Relaxed structures from a DFT study of SiH2(NHtBu)2 adsorbed on TiN(111), with a full layer of O in the places of the next N

They can include metastable forms and reference structures, such as a clean host or a free molecule. Learned potentials proposed many of the starting structures, and made any amorphous part.

A slab (C8H22N59O38SiTi76), relaxed in r2SCAN+rVV10 with the first 76 atoms held:
204
Lattice="13.0203 0 0 -6.5102 11.2759 0 0 0 33" pbc="T T F"
O 1.713 0.198 5
O 6.853 0.791 5
O 11.992 1.385 5
O 4.112 1.978 5
O 9.251 2.572 5
O 1.371 3.165 5
O 6.51 3.759 5
O -1.371 4.352 5
O 3.769 4.946 5
O 8.909 5.539 5
O 1.028 6.133 5
O 6.168 6.726 5
O -1.713 7.319 5
O 3.426 7.913 5
O -4.454 8.506 5
O 0.685 9.1 5
O 5.825 9.693 5
O -2.056 10.287 5
O 3.084 10.88 5
Ti 3.426 0.396 5.95
Ti 8.566 0.989 5.95
Ti 0.685 1.583 5.95
Ti 5.825 2.176 5.95
Ti 10.964 2.769 5.95
Ti 3.084 3.363 5.95
Ti 8.223 3.957 5.95
Ti 0.343 4.55 5.95
Ti 5.482 5.143 5.95
Ti -2.398 5.737 5.95
Ti 2.741 6.33 5.95
Ti 7.881 6.924 5.95
Ti 0 7.517 5.95
Ti 5.14 8.111 5.95
Ti -2.741 8.704 5.95
Ti 2.398 9.298 5.95
Ti -5.482 9.891 5.95
Ti -0.343 10.485 5.95
Ti 4.797 11.078 5.95
N 0 0 7.17
N 5.14 0.594 7.17
N 10.279 1.187 7.17
N 2.398 1.78 7.17
N 7.538 2.374 7.17
N -0.343 2.967 7.17
N 4.797 3.561 7.17
N 9.937 4.154 7.17
N 2.056 4.748 7.17
N 7.195 5.341 7.17
N -0.685 5.935 7.17
N 4.454 6.528 7.17
N -3.426 7.122 7.17
N 1.713 7.715 7.17
N 6.853 8.309 7.17
N -1.028 8.902 7.17
N 4.112 9.495 7.17
N -3.769 10.089 7.17
N 1.371 10.682 7.17
Ti 1.713 0.198 8.389
Ti 6.853 0.791 8.389
Ti 11.992 1.385 8.389
Ti 4.112 1.978 8.389
Ti 9.251 2.572 8.389
Ti 1.371 3.165 8.389
Ti 6.51 3.759 8.389
Ti -1.371 4.352 8.389
Ti 3.769 4.946 8.389
Ti 8.909 5.539 8.389
Ti 1.028 6.133 8.389
Ti 6.168 6.726 8.389
Ti -1.713 7.319 8.389
Ti 3.426 7.913 8.389
Ti -4.454 8.506 8.389
Ti 0.685 9.1 8.389
Ti 5.825 9.693 8.389
Ti -2.056 10.287 8.389
Ti 3.084 10.88 8.389
N 3.424 0.396 9.609
N 8.565 0.988 9.608
N 0.685 1.579 9.603
N 5.825 2.178 9.611
N 10.966 2.768 9.607
N 3.086 3.364 9.607
N 8.227 3.957 9.612
N 0.342 4.55 9.605
N 5.484 5.143 9.606
N -2.397 5.739 9.607
N 2.74 6.33 9.608
N 7.881 6.923 9.61
N -0.001 7.519 9.606
N 5.14 8.108 9.608
N -2.741 8.703 9.612
N 2.396 9.295 9.61
N -5.482 9.891 9.609
N -0.346 10.488 9.613
N 4.794 11.073 9.61
Ti 13.016 -0.001 10.815
Ti 5.132 0.598 10.829
Ti 10.277 1.189 10.819
Ti 2.392 1.792 10.824
Ti 7.541 2.371 10.82
Ti -0.333 2.965 10.818
Ti 4.793 3.568 10.825
Ti 9.945 4.157 10.825
Ti 2.053 4.745 10.813
Ti 7.194 5.339 10.816
Ti -0.678 5.937 10.821
Ti 4.448 6.519 10.825
Ti -3.427 7.117 10.822
Ti 1.707 7.705 10.832
Ti 6.854 8.311 10.816
Ti -1.027 8.902 10.817
Ti 4.107 9.486 10.826
Ti -3.768 10.088 10.821
Ti 1.372 10.684 10.815
N 1.376 3.163 12.049
N -1.384 4.352 12.042
N 1.718 0.191 12.057
N 6.854 0.79 12.065
N 11.991 1.381 12.053
N 4.12 1.966 12.056
N 9.246 2.567 12.059
N 6.509 3.755 12.064
N 3.767 4.943 12.06
N 8.909 5.537 12.063
N 1.033 6.136 12.054
N 6.169 6.721 12.058
N -1.712 7.315 12.062
N 3.431 7.921 12.052
N -4.455 8.504 12.061
N 0.684 9.1 12.062
N 5.829 9.692 12.059
N -2.056 10.283 12.065
N 3.082 10.882 12.061
Ti 3.123 3.305 13.22
Ti 0.295 4.549 13.166
Ti 2.775 6.385 13.223
Ti 3.425 0.391 13.315
Ti 8.568 0.979 13.307
Ti 0.692 1.569 13.262
Ti 5.836 2.174 13.314
Ti 10.952 2.75 13.273
Ti 8.235 3.954 13.291
Ti 5.492 5.137 13.307
Ti -2.395 5.735 13.312
Ti 7.889 6.918 13.298
Ti -0.003 7.507 13.295
Ti 5.148 8.107 13.288
Ti -2.736 8.704 13.295
Ti 2.4 9.294 13.299
Ti -5.485 9.883 13.303
Ti -0.341 10.474 13.298
Ti 4.803 11.069 13.294
O 0 0.003 14.239
O 5.136 0.595 14.239
O 10.282 1.185 14.242
O 2.385 1.789 14.248
O 7.541 2.371 14.241
O -0.347 2.962 14.247
O 4.791 3.567 14.245
O 9.953 4.151 14.244
O 7.192 5.34 14.239
O 4.459 6.516 14.238
O -3.424 7.116 14.239
O 6.852 8.305 14.238
O -1.026 8.894 14.241
O 4.11 9.492 14.234
O -3.773 10.088 14.24
O 1.371 10.679 14.242
O -0.672 5.916 14.266
O 1.704 7.71 14.255
O 2.039 4.739 14.461
H 0.034 3.618 15.641
Si 2.106 4.721 16.116
H 1.882 6.994 16.267
H 4.537 7.767 16.317
H 0.305 1.419 16.48
N 0.387 4.132 16.496
H -0.206 4.966 16.545
H 3.006 3.687 16.625
H 11.18 2.684 16.76
N 2.322 6.239 16.788
H 3.189 8.748 16.898
H 4.898 5.441 17.167
C 3.945 8.017 17.195
H 1.776 1.92 17.325
C 0.69 1.86 17.401
C -1.464 3.1 17.697
C 0.056 3.22 17.67
C 3.293 6.767 17.781
H -1.937 4.071 17.86
H 4.597 8.485 17.935
C 4.368 5.726 18.078
H 0.444 1.187 18.223
H 11.255 2.435 18.508
H 3.951 4.827 18.538
H 5.094 6.147 18.775
H 1.757 7.862 18.848
C 0.586 3.849 18.948
H 1.675 3.926 18.934
H 0.17 4.848 19.099
C 2.544 7.136 19.063
H 2.085 6.256 19.516
H 0.305 3.23 19.8
H 3.228 7.58 19.79

A slab (C8H22N59O38SiTi76), relaxed in rev-vdW-DF2 with the first 76 atoms held:
204
Lattice="13.0385 0 0 -6.5193 11.2917 0 0 0 33.0462" pbc="T T F"
O 1.715 0.198 5.007
O 6.863 0.792 5.007
O 12.009 1.387 5.007
O 4.118 1.981 5.007
O 9.264 2.576 5.007
O 1.373 3.169 5.007
O 6.519 3.764 5.007
O -1.373 4.358 5.007
O 3.774 4.953 5.007
O 8.921 5.547 5.007
O 1.029 6.142 5.007
O 6.177 6.735 5.007
O -1.715 7.329 5.007
O 3.431 7.924 5.007
O -4.46 8.518 5.007
O 0.686 9.113 5.007
O 5.833 9.707 5.007
O -2.059 10.301 5.007
O 3.088 10.895 5.007
Ti 3.431 0.397 5.958
Ti 8.578 0.99 5.958
Ti 0.686 1.585 5.958
Ti 5.833 2.179 5.958
Ti 10.979 2.773 5.958
Ti 3.088 3.368 5.958
Ti 8.234 3.962 5.958
Ti 0.344 4.556 5.958
Ti 5.49 5.15 5.958
Ti -2.401 5.745 5.958
Ti 2.745 6.339 5.958
Ti 7.892 6.934 5.958
Ti 0 7.527 5.958
Ti 5.147 8.122 5.958
Ti -2.745 8.716 5.958
Ti 2.401 9.311 5.958
Ti -5.49 9.905 5.958
Ti -0.344 10.5 5.958
Ti 4.804 11.094 5.958
N 0 0 7.18
N 5.147 0.595 7.18
N 10.293 1.189 7.18
N 2.401 1.782 7.18
N 7.549 2.377 7.18
N -0.344 2.971 7.18
N 4.804 3.566 7.18
N 9.951 4.16 7.18
N 2.059 4.755 7.18
N 7.205 5.348 7.18
N -0.686 5.943 7.18
N 4.46 6.537 7.18
N -3.431 7.132 7.18
N 1.715 7.726 7.18
N 6.863 8.321 7.18
N -1.029 8.915 7.18
N 4.118 9.508 7.18
N -3.774 10.103 7.18
N 1.373 10.697 7.18
Ti 1.715 0.198 8.401
Ti 6.863 0.792 8.401
Ti 12.009 1.387 8.401
Ti 4.118 1.981 8.401
Ti 9.264 2.576 8.401
Ti 1.373 3.169 8.401
Ti 6.519 3.764 8.401
Ti -1.373 4.358 8.401
Ti 3.774 4.953 8.401
Ti 8.921 5.547 8.401
Ti 1.029 6.142 8.401
Ti 6.177 6.735 8.401
Ti -1.715 7.329 8.401
Ti 3.431 7.924 8.401
Ti -4.46 8.518 8.401
Ti 0.686 9.113 8.401
Ti 5.833 9.707 8.401
Ti -2.059 10.301 8.401
Ti 3.088 10.895 8.401
N 3.422 0.4 9.623
N 8.561 0.988 9.611
N 0.687 1.585 9.621
N 5.832 2.18 9.621
N 10.987 2.774 9.625
N 3.084 3.361 9.625
N 8.239 3.961 9.625
N 0.344 4.546 9.623
N 5.486 5.145 9.623
N -2.402 5.743 9.621
N 2.752 6.354 9.611
N 7.891 6.937 9.623
N -0.001 7.521 9.625
N 5.148 8.122 9.619
N -2.733 8.701 9.61
N 2.408 9.311 9.624
N -5.494 9.912 9.623
N -0.347 10.505 9.625
N 4.812 11.101 9.621
Ti 5.12 0.603 10.837
Ti 10.255 1.187 10.799
Ti 7.541 2.376 10.833
Ti 4.791 3.554 10.845
Ti 9.963 4.157 10.846
Ti 2.073 4.79 10.799
Ti 7.203 5.349 10.816
Ti -0.681 5.917 10.835
Ti 4.466 6.544 10.834
Ti -3.426 7.125 10.836
Ti 1.713 7.73 10.832
Ti 6.86 8.334 10.839
Ti -1.023 8.915 10.827
Ti 4.138 9.526 10.831
Ti -3.751 10.068 10.796
Ti 1.372 10.691 10.831
Ti 0.015 0.037 10.883
Ti 2.363 1.778 10.886
Ti -0.318 2.939 10.886
N 1.747 0.158 12.027
N 11.964 1.383 12.033
N 1.391 3.211 12.035
N 6.855 0.792 12.075
N 4.121 1.978 12.07
N 9.261 2.566 12.069
N 6.517 3.764 12.076
N -1.375 4.361 12.072
N 3.768 4.958 12.068
N 8.923 5.542 12.076
N 1.039 6.141 12.069
N 6.177 6.733 12.072
N -1.712 7.322 12.075
N 3.432 7.93 12.073
N -4.45 8.519 12.062
N 0.687 9.112 12.077
N 5.833 9.703 12.061
N -2.06 10.291 12.066
N 3.081 10.901 12.067
Ti 3.399 0.387 13.231
Ti 11.002 2.74 13.233
Ti 3.053 3.36 13.227
Ti 0.365 4.529 13.229
Ti -5.467 9.925 13.216
Ti 4.814 11.123 13.217
Ti 8.613 0.999 13.346
Ti 8.243 3.966 13.315
Ti 5.491 5.14 13.321
Ti 2.739 6.305 13.345
Ti 7.885 6.933 13.296
Ti -0.005 7.519 13.314
Ti 5.158 8.143 13.325
Ti -2.763 8.738 13.339
Ti 2.422 9.304 13.326
Ti -0.34 10.504 13.32
Ti 5.803 2.172 13.355
Ti -2.383 5.721 13.36
O 5.146 0.589 14.253
O 10.3 1.187 14.266
O 7.542 2.37 14.253
O 4.803 3.566 14.254
O 9.95 4.159 14.255
O 2.056 4.75 14.265
O 7.202 5.351 14.261
O -0.685 5.941 14.257
O 4.461 6.543 14.254
O -3.427 7.131 14.255
O 1.72 7.724 14.255
O 6.86 8.327 14.261
O -1.033 8.913 14.255
O 4.125 9.51 14.254
O -3.781 10.106 14.266
O 1.375 10.699 14.254
O 2.414 1.774 14.407
O -0.353 2.98 14.421
O 6.521 11.27 14.384
Ti 0.685 1.572 14.909
H 6.337 9.33 16.132
H 1.495 3.796 16.276
H -4.251 8.547 16.384
H 11.251 0.324 16.531
H 6.73 7.037 16.625
H -0.947 3.411 16.906
N 0.669 1.214 17.013
H 1.563 0.705 17.121
H 2.785 2.903 17.129
N 6.415 9.661 17.098
C 1.812 3.403 17.255
Si 5.865 11.232 17.402
C -4.337 8.787 17.452
H -3.915 9.794 17.61
C 6.682 7.313 17.689
C 0.772 2.471 17.881
C -0.598 3.151 17.917
H 1.964 4.28 17.902
C 7.235 8.728 17.91
H 5.632 7.256 18.012
H -3.721 8.069 18.015
H 7.27 6.575 18.256
H -1.358 2.519 18.401
H -0.525 4.084 18.494
H 12.068 0.145 18.837
H 2.215 1.569 19.247
C 1.236 2.074 19.287
C 7.141 9.094 19.392
H -5.484 10.095 19.593
H 6.099 9.071 19.744
H 0.519 1.413 19.789
H 1.353 2.978 19.901
H 7.722 8.374 19.984

A slab (C8H22N59O38SiTi76), relaxed in vdW-DF2 with the first 76 atoms held:
204
Lattice="13.3432 0 0 -6.6716 11.5556 0 0 0 33.8184" pbc="T T F"
O 1.756 0.203 5.124
O 7.023 0.811 5.124
O 12.289 1.419 5.124
O 4.214 2.027 5.124
O 9.48 2.636 5.124
O 1.405 3.243 5.124
O 6.671 3.852 5.124
O -1.405 4.46 5.124
O 3.862 5.069 5.124
O 9.13 5.676 5.124
O 1.054 6.285 5.124
O 6.321 6.893 5.124
O -1.756 7.5 5.124
O 3.511 8.109 5.124
O -4.564 8.717 5.124
O 0.702 9.326 5.124
O 5.97 9.933 5.124
O -2.107 10.542 5.124
O 3.16 11.15 5.124
Ti 3.511 0.406 6.098
Ti 8.778 1.014 6.098
Ti 0.702 1.622 6.098
Ti 5.97 2.23 6.098
Ti 11.236 2.838 6.098
Ti 3.16 3.446 6.098
Ti 8.427 4.055 6.098
Ti 0.351 4.663 6.098
Ti 5.618 5.271 6.098
Ti -2.457 5.879 6.098
Ti 2.809 6.487 6.098
Ti 8.076 7.096 6.098
Ti 0 7.703 6.098
Ti 5.267 8.312 6.098
Ti -2.809 8.92 6.098
Ti 2.458 9.529 6.098
Ti -5.618 10.136 6.098
Ti -0.352 10.745 6.098
Ti 4.916 11.353 6.098
N 0 0 7.348
N 5.268 0.609 7.348
N 10.534 1.216 7.348
N 2.458 1.824 7.348
N 7.725 2.433 7.348
N -0.352 3.041 7.348
N 4.916 3.649 7.348
N 10.183 4.257 7.348
N 2.107 4.866 7.348
N 7.373 5.473 7.348
N -0.702 6.082 7.348
N 4.564 6.69 7.348
N -3.511 7.299 7.348
N 1.756 7.906 7.348
N 7.023 8.515 7.348
N -1.054 9.123 7.348
N 4.214 9.73 7.348
N -3.862 10.339 7.348
N 1.405 10.947 7.348
Ti 1.756 0.203 8.597
Ti 7.023 0.811 8.597
Ti 12.289 1.419 8.597
Ti 4.214 2.027 8.597
Ti 9.48 2.636 8.597
Ti 1.405 3.243 8.597
Ti 6.671 3.852 8.597
Ti -1.405 4.46 8.597
Ti 3.862 5.069 8.597
Ti 9.13 5.676 8.597
Ti 1.054 6.285 8.597
Ti 6.321 6.893 8.597
Ti -1.756 7.5 8.597
Ti 3.511 8.109 8.597
Ti -4.564 8.717 8.597
Ti 0.702 9.326 8.597
Ti 5.97 9.933 8.597
Ti -2.107 10.542 8.597
Ti 3.16 11.15 8.597
N 3.502 0.409 9.847
N 8.758 1.01 9.836
N 0.702 1.622 9.843
N 5.967 2.232 9.846
N 11.242 2.841 9.85
N 0.352 4.653 9.848
N 5.611 5.266 9.85
N -2.458 5.877 9.846
N 2.817 6.506 9.837
N 8.077 7.102 9.85
N 5.267 8.312 9.843
N -2.796 8.903 9.834
N 2.466 9.531 9.85
N -5.622 10.143 9.846
N 4.923 11.362 9.846
N 3.157 3.441 9.851
N 8.432 4.052 9.852
N -0.002 7.695 9.852
N -0.357 10.752 9.851
Ti 10.483 1.22 11.048
Ti 2.124 4.912 11.05
Ti -3.835 10.296 11.044
Ti 0.019 0.053 11.15
Ti 5.228 0.626 11.088
Ti 7.709 2.43 11.091
Ti 4.902 3.634 11.103
Ti 10.199 4.257 11.106
Ti 7.369 5.478 11.05
Ti -0.699 6.043 11.088
Ti 4.572 6.704 11.091
Ti -3.501 7.286 11.096
Ti 1.749 7.918 11.09
Ti 7.016 8.535 11.093
Ti -1.044 9.127 11.08
Ti 4.244 9.756 11.079
Ti 1.4 10.936 11.088
Ti 2.402 1.818 11.152
Ti -0.315 2.995 11.152
N 1.797 0.149 12.293
N 12.225 1.414 12.298
N 1.43 3.3 12.302
N 3.516 8.122 12.349
N -4.55 8.721 12.343
N 5.968 9.929 12.342
N -2.114 10.528 12.346
N 3.153 11.161 12.347
N 7.008 0.812 12.351
N 4.218 2.025 12.354
N 9.477 2.619 12.351
N 6.668 3.857 12.353
N -1.409 4.465 12.357
N 3.851 5.077 12.351
N 9.129 5.671 12.353
N 1.068 6.281 12.35
N 6.324 6.892 12.35
N -1.75 7.489 12.352
N 0.703 9.326 12.355
Ti 3.469 0.405 13.533
Ti 11.276 2.805 13.535
Ti 3.116 3.422 13.529
Ti 0.368 4.62 13.532
Ti -5.604 10.168 13.515
Ti 4.939 11.384 13.518
Ti 8.435 4.066 13.611
Ti 5.626 5.252 13.632
Ti 8.057 7.09 13.599
Ti -0.004 7.701 13.606
Ti 2.476 9.514 13.633
Ti -0.338 10.74 13.617
Ti 8.835 1.025 13.703
Ti 5.934 2.207 13.717
Ti -2.43 5.854 13.73
Ti 2.793 6.43 13.701
Ti 5.275 8.338 13.675
Ti -2.835 8.957 13.694
O 5.269 0.606 14.565
O 10.538 1.215 14.584
O 7.714 2.42 14.563
O 4.924 3.644 14.563
O 10.183 4.266 14.566
O 2.107 4.862 14.586
O 7.369 5.477 14.569
O -0.708 6.08 14.57
O 4.562 6.699 14.563
O -3.501 7.299 14.566
O 1.768 7.899 14.563
O 7.013 8.521 14.569
O -1.068 9.12 14.562
O 4.224 9.729 14.565
O -3.868 10.336 14.581
O 1.411 10.958 14.561
O 0.011 0.003 14.702
O 2.445 1.811 14.73
O -0.345 3.025 14.741
Ti 0.701 1.605 15.277
H 6.49 9.614 16.568
H 1.511 3.878 16.702
H -4.34 8.894 16.767
H 11.564 0.321 16.977
H 6.97 7.315 17.018
H -0.963 3.484 17.305
N 0.668 1.268 17.434
N 6.59 9.942 17.526
H 1.567 0.785 17.557
H 2.781 2.997 17.571
C 1.815 3.497 17.679
C -4.414 9.115 17.831
Si 6.024 11.517 17.84
H -4.021 10.125 17.995
C 6.938 7.568 18.08
C 0.758 2.562 18.306
C -0.626 3.244 18.316
H 1.958 4.37 18.321
C 7.462 9.006 18.319
H 5.905 7.476 18.424
H -3.772 8.413 18.372
H 7.554 6.843 18.618
H -1.384 2.623 18.799
H -0.561 4.18 18.875
H 12.388 0.158 19.265
H 2.178 1.67 19.712
C 1.209 2.179 19.735
C 7.382 9.347 19.821
H -5.57 10.348 20.032
H 0.489 1.533 20.237
H 6.355 9.293 20.186
H 1.324 3.085 20.333
H 7.986 8.636 20.388

A slab (C8H22N59O38SiTi76), relaxed in rev-vdW-DF2 with the first 76 atoms held:
204
Lattice="13.0385 0 0 -6.5193 11.2917 0 0 0 33.0462" pbc="T T F"
O 1.715 0.198 5.007
O 6.863 0.792 5.007
O 12.009 1.387 5.007
O 4.118 1.981 5.007
O 9.264 2.576 5.007
O 1.373 3.169 5.007
O 6.519 3.764 5.007
O -1.373 4.358 5.007
O 3.774 4.953 5.007
O 8.921 5.547 5.007
O 1.029 6.142 5.007
O 6.177 6.735 5.007
O -1.715 7.329 5.007
O 3.431 7.924 5.007
O -4.46 8.518 5.007
O 0.686 9.113 5.007
O 5.833 9.707 5.007
O -2.059 10.301 5.007
O 3.088 10.895 5.007
Ti 3.431 0.397 5.958
Ti 8.578 0.99 5.958
Ti 0.686 1.585 5.958
Ti 5.833 2.179 5.958
Ti 10.979 2.773 5.958
Ti 3.088 3.368 5.958
Ti 8.234 3.962 5.958
Ti 0.344 4.556 5.958
Ti 5.49 5.15 5.958
Ti -2.401 5.745 5.958
Ti 2.745 6.339 5.958
Ti 7.892 6.934 5.958
Ti 0 7.527 5.958
Ti 5.147 8.122 5.958
Ti -2.745 8.716 5.958
Ti 2.401 9.311 5.958
Ti -5.49 9.905 5.958
Ti -0.344 10.5 5.958
Ti 4.804 11.094 5.958
N 0 0 7.18
N 5.147 0.595 7.18
N 10.293 1.189 7.18
N 2.401 1.782 7.18
N 7.549 2.377 7.18
N -0.344 2.971 7.18
N 4.804 3.566 7.18
N 9.951 4.16 7.18
N 2.059 4.755 7.18
N 7.205 5.348 7.18
N -0.686 5.943 7.18
N 4.46 6.537 7.18
N -3.431 7.132 7.18
N 1.715 7.726 7.18
N 6.863 8.321 7.18
N -1.029 8.915 7.18
N 4.118 9.508 7.18
N -3.774 10.103 7.18
N 1.373 10.697 7.18
Ti 1.715 0.198 8.401
Ti 6.863 0.792 8.401
Ti 12.009 1.387 8.401
Ti 4.118 1.981 8.401
Ti 9.264 2.576 8.401
Ti 1.373 3.169 8.401
Ti 6.519 3.764 8.401
Ti -1.373 4.358 8.401
Ti 3.774 4.953 8.401
Ti 8.921 5.547 8.401
Ti 1.029 6.142 8.401
Ti 6.177 6.735 8.401
Ti -1.715 7.329 8.401
Ti 3.431 7.924 8.401
Ti -4.46 8.518 8.401
Ti 0.686 9.113 8.401
Ti 5.833 9.707 8.401
Ti -2.059 10.301 8.401
Ti 3.088 10.895 8.401
N 3.431 0.394 9.617
N 8.578 0.991 9.622
N 0.688 1.584 9.622
N 5.834 2.18 9.62
N 10.984 2.772 9.625
N 3.088 3.368 9.621
N 8.236 3.961 9.618
N 0.345 4.557 9.622
N 5.488 5.149 9.621
N -2.402 5.744 9.622
N 2.743 6.341 9.62
N 7.891 6.932 9.622
N 0 7.528 9.625
N 5.144 8.119 9.623
N -2.745 8.716 9.621
N 2.399 9.313 9.626
N -5.492 9.901 9.623
N -0.344 10.501 9.622
N 4.804 11.093 9.623
Ti 0.001 0.001 10.838
Ti 5.141 0.604 10.839
Ti 10.292 1.186 10.836
Ti 2.411 1.782 10.838
Ti 7.544 2.382 10.84
Ti -0.337 2.972 10.843
Ti 4.803 3.561 10.834
Ti 9.951 4.158 10.83
Ti 2.066 4.757 10.839
Ti 7.201 5.339 10.836
Ti -0.688 5.939 10.833
Ti 4.455 6.529 10.842
Ti -3.43 7.133 10.831
Ti 1.716 7.725 10.834
Ti 6.858 8.314 10.84
Ti -1.029 8.918 10.838
Ti 4.119 9.509 10.833
Ti -3.776 10.103 10.832
Ti 1.368 10.701 10.845
N 1.707 0.196 12.069
N 6.87 0.781 12.068
N 12.005 1.383 12.077
N 4.12 1.985 12.067
N 9.265 2.57 12.074
N 1.36 3.168 12.066
N 6.516 3.763 12.068
N -1.372 4.358 12.078
N 3.776 4.953 12.073
N 8.924 5.547 12.068
N 1.031 6.138 12.078
N 6.179 6.745 12.066
N -1.715 7.327 12.074
N 3.432 7.922 12.079
N -4.458 8.518 12.074
N 0.688 9.108 12.078
N 5.831 9.706 12.079
N -2.052 10.293 12.069
N 3.09 10.893 12.08
Ti 3.428 0.379 13.244
Ti 5.872 2.131 13.226
Ti 3.033 3.362 13.218
Ti 5.52 5.202 13.24
Ti 8.585 0.99 13.327
Ti 0.684 1.571 13.315
Ti 10.984 2.772 13.313
Ti 8.241 3.957 13.292
Ti 0.345 4.557 13.33
Ti -2.397 5.736 13.314
Ti 2.748 6.333 13.327
Ti 7.899 6.928 13.313
Ti 0.003 7.529 13.313
Ti 5.146 8.12 13.328
Ti -2.748 8.714 13.318
Ti 2.401 9.308 13.317
Ti -5.483 9.899 13.315
Ti -0.346 10.492 13.319
Ti 4.805 11.089 13.321
O 7.207 5.34 14.246
O 5.143 0.598 14.293
O 10.293 1.188 14.269
O 2.4 1.785 14.286
O 7.543 2.383 14.285
O -0.337 2.969 14.267
O 9.942 4.159 14.267
O 2.066 4.746 14.274
O -0.688 5.94 14.264
O 4.462 6.524 14.276
O -3.433 7.128 14.265
O 1.717 7.719 14.265
O 6.863 8.313 14.266
O -1.034 8.914 14.269
O 4.118 9.505 14.267
O -3.771 10.105 14.266
O 1.367 10.7 14.268
O -6.516 11.289 14.271
O 4.804 3.559 14.501
H 3.171 1.937 15.843
H 4.634 1.258 15.913
H 7.073 3.215 16.226
Si 4.814 3.61 16.174
N 4.035 1.937 16.447
H 8.201 5.731 16.507
H 3.862 4.597 16.718
N 6.368 3.67 16.82
H 6.596 6.419 16.84
H -3.191 10.668 16.826
H 1.869 0.384 16.961
C 7.442 5.875 17.287
C 2.8 0.093 17.473
H 8.922 3.565 17.588
C 3.671 1.313 17.788
H 5.499 0.135 17.881
C 6.988 4.528 17.869
H 1.998 2.685 18.053
H 7.879 6.501 18.081
C 8.206 3.762 18.401
H -3.987 10.872 18.407
C 4.962 0.884 18.484
H 5.634 1.735 18.65
C 2.883 2.335 18.606
H 5.103 5.322 18.652
H 7.907 2.799 18.84
H 3.494 3.207 18.877
C 5.99 4.774 19.004
H 8.724 4.352 19.171
H 4.72 0.429 19.455
H 2.537 1.864 19.537
H 5.667 3.829 19.465
H 6.464 5.385 19.785
